Relaxed structures from a DFT study of ZrCl adsorbed on Si-terminated ZrSi2(021) (axes c < a < b)

They can include metastable forms and reference structures, such as a clean host or a free molecule. Learned potentials proposed many of the starting structures, and made any amorphous part.

A slab (ClSi36Zr19), relaxed in rev-vdW-DF2 with the first 30 atoms held:
56
Lattice="9.9472 0 0 -3.7619 9.2084 0 0 0 25" pbc="T T F"
Si 2.498 0.55 6
Si 4.559 3.619 6
Si 6.621 6.689 6
Si 7.399 1.712 6.352
Si -0.487 4.781 6.352
Si 1.575 7.851 6.352
Zr 9.669 0.187 7.045
Zr 1.783 3.256 7.045
Zr 3.845 6.326 7.045
Zr 4.782 1.242 7.301
Zr 6.844 4.311 7.301
Zr -1.041 7.381 7.301
Si -0.833 2.787 7.994
Si 1.229 5.856 7.994
Si 3.291 8.926 7.994
Si 2.007 0.879 8.345
Si 4.068 3.949 8.345
Si 6.13 7.018 8.345
Si 5.917 2.707 9.291
Si -1.969 5.777 9.291
Si 0.093 8.846 9.291
Si 8.756 0.8 9.642
Si 0.871 3.869 9.642
Si 2.932 6.939 9.642
Zr 3.141 2.345 10.335
Zr 5.202 5.414 10.335
Zr -2.683 8.484 10.335
Zr 6.14 0.33 10.591
Zr 8.202 3.4 10.591
Zr 0.316 6.469 10.591
Si 0.519 1.876 11.263
Si 2.571 4.955 11.282
Si 4.645 8.019 11.263
Si 5.409 3.048 11.675
Si -2.501 6.128 11.675
Si -0.434 9.206 11.675
Si 7.252 1.811 12.587
Si -0.668 4.939 12.593
Si 1.36 7.959 12.593
Si -3.595 9.097 12.94
Si 2.296 2.958 12.998
Si 4.316 5.965 12.998
Zr 4.596 1.392 13.674
Zr 6.635 4.428 13.674
Zr -1.307 7.559 13.68
Zr -0.365 2.583 13.773
Zr 3.656 8.57 13.773
Zr 1.67 5.56 13.858
Si 1.932 1.04 14.559
Si 3.893 4.067 14.564
Si 5.953 7.027 14.559
Si -0.86 5.053 14.94
Si 1.182 8.094 14.94
Si 7.153 1.877 14.966
Zr 9.684 0.177 15.752
Cl 9.205 0.498 18.043

A slab (ClSi36Zr19), relaxed in rev-vdW-DF2 with the first 30 atoms held:
56
Lattice="9.9472 0 0 -3.7619 9.2084 0 0 0 25" pbc="T T F"
Si 2.498 0.55 6
Si 4.559 3.619 6
Si 6.621 6.689 6
Si 7.399 1.712 6.352
Si -0.487 4.781 6.352
Si 1.575 7.851 6.352
Zr 9.669 0.187 7.045
Zr 1.783 3.256 7.045
Zr 3.845 6.326 7.045
Zr 4.782 1.242 7.301
Zr 6.844 4.311 7.301
Zr -1.041 7.381 7.301
Si -0.833 2.787 7.994
Si 1.229 5.856 7.994
Si 3.291 8.926 7.994
Si 2.007 0.879 8.345
Si 4.068 3.949 8.345
Si 6.13 7.018 8.345
Si 5.917 2.707 9.291
Si -1.969 5.777 9.291
Si 0.093 8.846 9.291
Si 8.756 0.8 9.642
Si 0.871 3.869 9.642
Si 2.932 6.939 9.642
Zr 3.141 2.345 10.335
Zr 5.202 5.414 10.335
Zr -2.683 8.484 10.335
Zr 6.14 0.33 10.591
Zr 8.202 3.4 10.591
Zr 0.316 6.469 10.591
Si 0.514 1.885 11.305
Si 2.576 4.952 11.315
Si 4.634 8.02 11.305
Si 3.391 0.032 11.614
Si 7.438 6.057 11.614
Si 5.405 3.051 11.671
Si 7.242 1.817 12.592
Si -0.67 4.884 12.642
Si 1.411 7.982 12.642
Si -3.585 9.089 12.939
Si 2.262 2.905 13.06
Si 4.351 6.016 13.06
Zr -1.279 7.541 13.357
Zr 4.556 1.405 13.656
Zr 6.608 4.459 13.656
Zr -0.389 2.489 13.901
Zr 1.658 5.568 13.889
Zr 3.734 8.627 13.901
Si 1.755 0.812 14.61
Si 3.865 4.085 14.556
Si 6.097 7.277 14.61
Si 7.028 1.961 14.93
Si -0.902 5.078 15.04
Si 1.143 8.123 15.04
Zr -1.325 7.572 16.164
Cl -1.369 7.601 18.517
